Relaxed structures from a DFT study of an O vacancy in amorphous In-Zn oxide (In:Zn = 1:3)

They can include metastable forms and reference structures, such as a clean host or a free molecule. Learned potentials proposed many of the starting structures, and made any amorphous part.

A periodic cell (In18O80Zn54), relaxed in r2SCAN:
152
Lattice="12.3602 0 0 0 12.3602 0 0 0 12.3602" pbc="T T T"
O 11.118 9.984 0.125
O 4.968 6.962 0.356
O 1.099 8.002 0.387
Zn 3.623 1.536 0.535
Zn 0.688 9.951 0.5
O 2.923 4.872 0.702
In 1.234 3.61 0.822
O 6.859 4.328 0.912
O 1.608 1.445 1.024
O 11.532 3.325 0.976
Zn 11.588 7.041 1.021
O 3.94 11.909 0.957
O 6.684 0.875 1.087
Zn 8.869 4.023 1.074
Zn 2.124 6.561 1.266
Zn 4.065 8.591 1.313
O 8.822 8.578 1.48
O 10.367 12.26 1.55
O 9.838 5.54 1.723
Zn 8.482 0.369 1.764
Zn 5.95 5.89 1.75
Zn 10.909 1.729 1.852
Zn 6.431 2.653 1.916
O 0.444 5.644 1.857
Zn 10.388 9.867 1.942
Zn 2.252 12.023 1.913
O 4.507 2.272 1.992
O 8.975 2.339 2.059
O 1.163 10.509 2.31
Zn 3.713 3.945 2.358
In 5.494 11.998 2.381
In 7.137 9.19 2.509
O 5.116 9.758 2.529
Zn 11.264 4.596 2.559
O 11.481 8.209 2.58
Zn 8.955 6.896 2.654
O 2.879 7.69 2.675
O 7.519 11.288 2.692
O 1.879 3.611 2.918
O 6.994 7.073 2.909
Zn 1.077 8.601 2.88
O 4.8 5.185 3.298
O 11.815 1.795 3.621
Zn 1.414 1.914 3.633
Zn 1.287 5.296 3.667
O 2.377 0.281 3.752
O 10.14 10.462 3.82
O 6.776 2.428 3.92
Zn 10.98 12.317 4.036
In 8.851 2.852 4.13
Zn 3.917 6.68 4.182
Zn 1.444 10.915 4.38
Zn 8.363 11.156 4.516
O 5.233 12.099 4.5
O 9.285 0.801 4.613
Zn 5.635 3.933 4.615
O 11.928 4.839 4.644
O 9.429 6.972 4.597
In 10.855 8.582 4.625
O 7.203 9.326 4.652
O 0.538 9.036 4.776
In 5.113 9.871 4.89
Zn 9.964 5.107 5.018
Zn 3.646 0.89 5.051
O 2.151 6.197 5.102
O 2.998 9.877 5.147
Zn 11.87 2.968 5.232
In 7.186 7.23 5.158
O 6.949 5.147 5.32
O 5.049 7.692 5.42
O 0.045 11.928 5.396
O 4.556 2.579 5.641
Zn 2.041 8.108 5.558
In 6.453 1.143 5.716
O 1.537 2.608 5.726
Zn 0.497 5.612 6.348
O 7.607 11.707 6.251
Zn 9.508 1.165 6.546
O 10.191 9.258 6.535
Zn 11.573 10.651 6.625
O 2.851 0.154 6.727
O 7.908 2.438 6.666
In 0.841 0.932 6.81
O 11.309 2.194 6.923
In 3.087 3.598 6.884
O 11.986 7.189 6.927
O 9.982 5.013 7.039
In 7.917 4.719 7.051
O 5.024 9.954 7.096
O 7.965 7.009 7.228
In 2.959 10.41 7.231
Zn 10.056 7.283 7.314
Zn 8.912 10.516 7.284
O 4.179 5.326 7.422
Zn 4.79 7.94 7.389
O 10.265 11.955 7.447
O 2.673 8.098 7.508
O 0.85 10.293 7.62
Zn 6.349 11.18 7.803
O 5.851 0.733 7.857
O 1.431 4.794 7.851
Zn 0.641 8.33 8.015
Zn 10.598 3.552 8.216
Zn 3.962 0.603 8.321
Zn 2.737 6.283 8.318
Zn 7.231 2.128 8.548
O 3.36 2.467 8.667
O 7.691 10.009 8.686
O 7.019 4.215 8.805
O 0.66 0.757 8.945
Zn 5.412 5.366 8.859
O 9.392 2.034 9.029
In 10.857 0.533 9.2
O 5.535 7.382 9.161
O 9.863 7.776 9.245
In 7.672 7.859 9.17
O 3.085 11.292 9.216
In 0.96 10.991 9.621
O 11.247 4.573 9.811
Zn 0.894 4.822 9.777
O 0.683 8.797 9.921
Zn 1.937 1.977 9.956
O 11.193 10.969 10.009
Zn 4.69 2.643 10.184
Zn 10.029 5.985 10.298
O 2.382 6.213 10.277
O 6.651 2.166 10.512
O 5.05 4.509 10.627
In 11.033 8.918 10.614
Zn 7.506 10.63 10.563
O 5.73 11.428 10.71
O 8.099 6.198 10.772
Zn 8.773 1.707 10.906
O 3.531 1.269 11.018
O 1.012 3.303 11.04
Zn 2.091 8.015 11.046
In 7.16 4.323 11.06
Zn 5.384 8.155 11.125
O 7.269 8.775 11.16
O 11.221 1.189 11.257
Zn 11.14 3.259 11.343
In 3.742 11.246 11.261
O 8.557 12.167 11.255
Zn 6.46 0.546 11.603
O 9.098 3.469 11.567
Zn 3.859 5.652 11.573
O 3.701 9.111 11.677
O 1.481 11.357 11.659
O 10.554 7.213 11.782
Zn 0.535 0.697 12.021
Zn 10.358 11.729 11.973
Zn 8.58 7.63 12.142

A periodic cell (In18O80Zn54), relaxed in HSE06:
152
Lattice="12.3602 0 0 0 12.3602 0 0 0 12.3602" pbc="T T T"
O 11.106 10 0.106
O 4.965 6.957 0.352
O 1.097 8.011 0.388
Zn 3.617 1.519 0.541
Zn 0.674 9.959 0.498
O 2.89 4.875 0.692
In 1.23 3.596 0.82
O 6.857 4.326 0.9
O 1.606 1.444 1.021
O 11.54 3.315 0.971
Zn 11.588 7.061 1.019
O 3.94 11.899 0.969
O 6.668 0.86 1.105
Zn 8.856 4.018 1.067
Zn 2.099 6.558 1.272
Zn 4.062 8.581 1.312
O 8.8 8.578 1.482
O 10.348 12.267 1.529
O 9.818 5.536 1.726
Zn 8.472 0.373 1.778
Zn 5.954 5.886 1.755
Zn 10.895 1.73 1.868
Zn 6.421 2.648 1.917
O 0.425 5.657 1.869
Zn 10.367 9.879 1.927
Zn 2.252 12.027 1.924
O 4.502 2.31 1.964
O 8.968 2.345 2.069
Zn 3.696 3.963 2.346
O 1.162 10.514 2.307
In 5.501 11.962 2.375
Zn 11.255 4.595 2.536
In 7.134 9.175 2.528
O 5.124 9.744 2.531
O 11.465 8.234 2.573
Zn 8.959 6.9 2.664
O 2.869 7.686 2.668
O 7.516 11.268 2.685
O 1.863 3.618 2.907
O 6.997 7.069 2.921
Zn 1.07 8.613 2.878
O 4.796 5.178 3.3
O 11.82 1.788 3.622
Zn 1.417 1.923 3.641
Zn 1.263 5.288 3.679
O 2.378 0.29 3.756
O 10.136 10.478 3.817
O 6.782 2.433 3.931
In 8.849 2.857 4.13
Zn 10.981 12.326 4.069
Zn 3.912 6.674 4.182
Zn 1.446 10.918 4.382
Zn 8.356 11.16 4.505
O 5.244 12.09 4.487
O 9.288 0.819 4.621
Zn 5.642 3.936 4.624
O 9.437 6.994 4.601
In 10.844 8.61 4.606
O 11.928 4.835 4.67
O 7.184 9.317 4.657
O 0.524 9.031 4.774
In 5.1 9.859 4.884
Zn 9.972 5.128 5.034
Zn 3.657 0.872 5.057
O 2.144 6.21 5.094
Zn 11.864 2.961 5.23
In 7.183 7.23 5.165
O 2.994 9.876 5.155
O 6.941 5.16 5.346
O 5.049 7.693 5.417
O 0.056 11.93 5.412
O 4.56 2.57 5.646
Zn 2.025 8.112 5.569
In 6.46 1.145 5.708
O 1.551 2.602 5.736
O 7.619 11.715 6.238
Zn 0.508 5.615 6.362
O 10.204 9.264 6.521
Zn 9.511 1.173 6.559
Zn 11.589 10.649 6.639
O 2.848 0.144 6.731
O 7.898 2.435 6.67
In 0.851 0.937 6.807
O 11.326 2.19 6.927
In 3.099 3.577 6.895
O 12 7.176 6.979
In 7.92 4.721 7.053
O 9.967 5.006 7.051
O 5.01 9.96 7.079
O 7.969 7.016 7.229
In 2.958 10.412 7.231
Zn 10.066 7.308 7.319
Zn 8.928 10.521 7.291
O 4.178 5.296 7.432
Zn 4.784 7.953 7.386
O 10.276 11.957 7.449
O 2.678 8.089 7.514
O 0.865 10.287 7.63
O 5.851 0.72 7.838
Zn 6.359 11.169 7.756
O 1.442 4.776 7.857
Zn 0.66 8.331 8.04
Zn 10.605 3.553 8.218
Zn 3.967 0.591 8.319
Zn 2.744 6.263 8.317
Zn 7.207 2.132 8.534
O 3.378 2.455 8.666
O 7.686 10.007 8.67
O 7.024 4.215 8.798
O 0.672 0.75 8.933
Zn 5.423 5.37 8.859
O 9.423 2.02 9.014
O 5.546 7.383 9.148
In 10.883 0.529 9.191
In 7.676 7.861 9.163
O 3.089 11.278 9.221
O 9.86 7.8 9.254
In 0.97 10.992 9.62
O 11.251 4.577 9.823
Zn 0.897 4.818 9.783
Zn 1.954 1.978 9.949
O 0.683 8.811 9.938
O 11.21 10.969 9.988
Zn 4.697 2.644 10.194
Zn 10.036 6 10.299
O 2.387 6.217 10.279
O 6.66 2.163 10.504
Zn 7.483 10.628 10.542
O 5.066 4.508 10.628
In 11.039 8.932 10.611
O 8.101 6.191 10.76
O 5.72 11.421 10.753
Zn 8.773 1.71 10.866
O 3.542 1.266 11.019
O 1.024 3.292 11.041
Zn 2.092 8.017 11.049
In 7.168 4.324 11.053
Zn 5.388 8.152 11.124
O 7.274 8.767 11.137
O 11.229 1.18 11.242
O 8.54 12.17 11.239
Zn 11.136 3.25 11.34
In 3.74 11.241 11.267
Zn 6.479 0.546 11.61
O 9.091 3.462 11.561
Zn 3.86 5.634 11.576
O 3.707 9.113 11.676
O 1.485 11.357 11.65
O 10.553 7.237 11.777
Zn 0.539 0.692 12.019
Zn 10.336 11.744 11.96
Zn 8.583 7.64 12.129

A periodic cell (In18O80Zn54), relaxed in r2SCAN:
152
Lattice="12.3602 0 0 0 12.3602 0 0 0 12.3602" pbc="T T T"
O 11.145 9.957 0.088
O 4.977 6.972 0.356
O 1.087 7.991 0.445
Zn 0.69 9.958 0.533
Zn 3.673 1.712 0.693
O 2.835 4.934 0.694
O 11.494 3.252 0.942
In 1.183 3.622 0.891
O 6.789 4.287 0.858
O 1.61 1.48 1.029
Zn 8.761 3.934 1.038
Zn 11.572 7.051 1.029
O 3.915 12.067 1.045
O 6.504 0.925 1.087
Zn 4.037 8.558 1.327
Zn 8.421 0.301 1.446
Zn 2.03 6.536 1.381
O 9.682 5.573 1.483
O 8.839 8.578 1.458
O 10.361 12.182 1.472
Zn 5.963 2.678 1.721
Zn 5.938 5.87 1.733
Zn 10.902 1.644 1.86
O 8.961 2.209 1.908
Zn 10.365 9.934 1.89
Zn 2.175 12.109 1.933
O 0.317 5.573 1.973
Zn 3.788 3.793 2.124
O 1.175 10.536 2.338
Zn 11.022 4.538 2.426
In 5.501 11.915 2.409
In 7.14 9.168 2.462
O 5.114 9.737 2.521
Zn 8.949 6.861 2.614
O 11.487 8.259 2.557
O 7.538 11.282 2.584
O 2.868 7.7 2.7
O 1.998 3.614 2.931
O 6.983 7.059 2.881
Zn 1.078 8.627 2.909
O 4.733 5.106 3.212
O 11.877 1.695 3.589
O 6.499 2.35 3.713
O 2.404 0.322 3.776
Zn 1.443 1.99 3.763
Zn 1.256 5.205 3.775
O 10.14 10.505 3.794
In 8.527 2.545 3.933
O 10.014 3.928 4.023
Zn 11.046 12.279 4.05
Zn 3.915 6.621 4.159
Zn 1.5 10.932 4.405
O 9.437 7.065 4.534
Zn 8.345 11.176 4.458
O 5.218 12.065 4.521
O 9.31 0.731 4.593
Zn 5.59 3.937 4.566
In 10.845 8.669 4.571
O 7.212 9.337 4.602
O 0.534 9.036 4.814
In 5.118 9.835 4.896
O 12.164 4.854 5.026
Zn 3.615 0.904 5.126
Zn 11.565 2.982 5.068
O 2.224 6.212 5.129
In 7.204 7.219 5.11
O 7.037 5.085 5.169
Zn 10.312 5.472 5.197
O 3.011 9.862 5.182
O 5.081 7.656 5.39
O 0.094 11.917 5.432
Zn 2.052 8.096 5.573
O 4.642 2.559 5.704
In 6.37 1.096 5.762
O 1.72 2.571 5.757
O 7.614 11.697 6.239
O 7.919 2.444 6.45
Zn 9.498 1.144 6.522
Zn 0.665 5.611 6.549
O 10.219 9.255 6.531
Zn 11.632 10.626 6.649
O 2.882 0.128 6.784
In 0.859 0.992 6.794
O 11.299 2.21 6.864
In 3.171 3.593 6.945
In 7.904 4.729 6.97
O 9.944 5.029 7.087
O 12.037 7.139 7.123
O 5.059 9.928 7.103
O 7.948 7.019 7.189
In 2.995 10.395 7.278
Zn 8.936 10.521 7.283
O 4.245 5.358 7.412
Zn 10.096 7.345 7.352
Zn 4.816 7.9 7.362
O 10.295 11.95 7.412
O 2.718 8.095 7.54
O 0.886 10.285 7.667
Zn 6.381 11.15 7.813
O 5.894 0.717 7.896
O 1.573 4.747 7.997
Zn 0.718 8.336 8.097
Zn 10.639 3.56 8.18
Zn 3.988 0.582 8.378
Zn 2.824 6.292 8.397
Zn 7.253 2.133 8.501
O 3.423 2.446 8.717
O 7.026 4.17 8.726
O 7.738 10.049 8.734
O 0.688 0.794 8.934
Zn 5.46 5.386 8.866
O 9.329 1.985 8.958
In 10.893 0.564 9.139
O 5.552 7.398 9.165
O 9.848 7.805 9.249
In 7.673 7.877 9.166
O 3.11 11.304 9.275
In 0.978 11.028 9.65
O 11.269 4.551 9.791
Zn 0.933 4.823 9.863
Zn 1.986 1.995 9.999
O 0.726 8.848 9.989
O 11.182 10.998 9.992
Zn 4.696 2.671 10.248
Zn 10.053 5.975 10.264
O 2.398 6.252 10.325
O 6.657 2.176 10.496
O 5.066 4.549 10.619
In 11.054 8.918 10.598
Zn 7.499 10.631 10.641
O 8.118 6.187 10.712
O 5.71 11.393 10.78
Zn 8.756 1.671 10.872
In 7.178 4.325 11.011
O 3.569 1.309 11.13
O 1.018 3.285 11.087
Zn 2.106 8.035 11.122
O 11.21 1.198 11.193
Zn 5.388 8.194 11.151
O 7.288 8.757 11.179
Zn 11.12 3.258 11.331
In 3.713 11.314 11.352
O 9.085 3.445 11.509
O 8.498 12.182 11.456
Zn 6.347 0.596 11.582
Zn 3.865 5.666 11.608
O 10.602 7.196 11.74
O 3.703 9.154 11.734
O 1.465 11.401 11.695
Zn 10.426 11.714 11.893
Zn 0.536 0.778 12.006
Zn 8.625 7.574 12.136

A periodic cell (In18O80Zn54), relaxed in HSE06:
152
Lattice="12.3602 0 0 0 12.3602 0 0 0 12.3602" pbc="T T T"
O 11.134 9.97 0.076
O 4.973 6.968 0.354
O 1.086 7.998 0.442
Zn 0.679 9.966 0.527
Zn 3.676 1.693 0.688
O 2.817 4.925 0.69
O 6.79 4.29 0.849
O 11.504 3.25 0.94
In 1.185 3.607 0.889
O 1.611 1.476 1.024
Zn 8.759 3.941 1.026
Zn 11.572 7.064 1.03
O 3.921 12.046 1.043
O 6.498 0.91 1.097
Zn 4.036 8.555 1.326
Zn 2.014 6.53 1.377
Zn 8.414 0.302 1.461
O 9.676 5.576 1.497
O 8.815 8.585 1.463
O 10.346 12.189 1.462
Zn 5.987 2.676 1.731
Zn 5.94 5.871 1.74
Zn 10.894 1.648 1.865
O 8.956 2.218 1.911
Zn 10.349 9.94 1.884
Zn 2.187 12.111 1.938
O 0.31 5.584 1.977
Zn 3.772 3.803 2.14
O 1.179 10.541 2.33
Zn 11.023 4.54 2.418
In 5.501 11.898 2.405
In 7.136 9.162 2.486
O 5.122 9.73 2.525
Zn 8.954 6.873 2.624
O 11.474 8.278 2.552
O 7.528 11.272 2.589
O 2.86 7.693 2.689
O 1.976 3.613 2.925
O 6.988 7.06 2.896
Zn 1.073 8.636 2.899
O 4.74 5.102 3.223
O 11.872 1.696 3.593
O 6.525 2.364 3.732
O 2.404 0.327 3.777
Zn 1.437 1.99 3.769
Zn 1.24 5.201 3.781
O 10.137 10.515 3.797
In 8.542 2.539 3.928
O 10.006 3.929 4.022
Zn 11.046 12.287 4.077
Zn 3.912 6.621 4.159
Zn 1.502 10.935 4.402
O 9.452 7.079 4.544
Zn 8.342 11.183 4.452
O 5.229 12.064 4.511
O 9.314 0.748 4.609
Zn 5.608 3.941 4.581
In 10.844 8.687 4.56
O 7.195 9.331 4.612
O 0.527 9.033 4.804
In 5.109 9.831 4.894
O 12.156 4.849 5.031
Zn 3.619 0.891 5.13
Zn 11.549 2.983 5.072
O 2.216 6.223 5.118
In 7.202 7.224 5.119
O 7.033 5.106 5.203
Zn 10.303 5.468 5.201
O 3.011 9.864 5.186
O 5.084 7.661 5.39
O 0.103 11.921 5.443
Zn 2.042 8.1 5.575
O 4.647 2.55 5.705
In 6.372 1.101 5.761
O 1.736 2.56 5.77
O 7.621 11.705 6.23
Zn 9.493 1.15 6.542
O 7.902 2.439 6.472
Zn 0.661 5.612 6.548
O 10.229 9.267 6.517
Zn 11.642 10.632 6.66
O 2.875 0.119 6.785
In 0.862 0.995 6.793
O 11.31 2.206 6.866
In 3.178 3.574 6.953
In 7.907 4.744 6.984
O 9.934 5.012 7.085
O 12.041 7.137 7.141
O 5.042 9.939 7.09
O 7.956 7.029 7.193
In 2.988 10.398 7.273
Zn 8.945 10.527 7.287
O 4.242 5.325 7.423
Zn 10.105 7.382 7.359
Zn 4.811 7.92 7.362
O 10.301 11.951 7.422
O 2.719 8.087 7.542
O 0.895 10.277 7.673
Zn 6.386 11.144 7.78
O 5.89 0.707 7.881
O 1.574 4.738 7.993
Zn 0.731 8.332 8.107
Zn 10.634 3.556 8.184
Zn 3.989 0.571 8.372
Zn 2.827 6.274 8.392
Zn 7.243 2.14 8.487
O 3.435 2.436 8.714
O 7.033 4.178 8.726
O 7.73 10.043 8.718
O 0.691 0.784 8.923
O 9.355 1.97 8.949
Zn 5.468 5.391 8.865
In 10.909 0.553 9.141
O 5.563 7.399 9.152
In 7.677 7.877 9.164
O 9.846 7.825 9.26
O 3.107 11.291 9.273
In 0.983 11.023 9.645
O 11.268 4.552 9.8
Zn 0.932 4.817 9.861
Zn 1.998 1.995 9.989
O 0.72 8.852 9.995
O 11.198 10.993 9.981
Zn 4.703 2.67 10.249
Zn 10.055 5.985 10.274
O 2.404 6.252 10.323
O 6.665 2.174 10.486
O 5.079 4.546 10.619
In 11.061 8.925 10.6
Zn 7.478 10.63 10.618
O 8.116 6.183 10.705
Zn 8.752 1.676 10.845
O 5.7 11.393 10.798
In 7.182 4.326 11.008
O 3.578 1.301 11.123
O 1.027 3.275 11.084
Zn 2.105 8.034 11.12
O 11.218 1.188 11.186
Zn 5.391 8.188 11.15
O 7.29 8.753 11.159
Zn 11.12 3.248 11.331
In 3.713 11.306 11.347
O 8.488 12.184 11.427
O 9.078 3.444 11.502
Zn 6.359 0.594 11.585
Zn 3.865 5.646 11.612
O 10.596 7.216 11.741
O 3.707 9.155 11.73
O 1.469 11.398 11.679
Zn 10.404 11.722 11.885
Zn 0.544 0.769 12.002
Zn 8.623 7.589 12.127
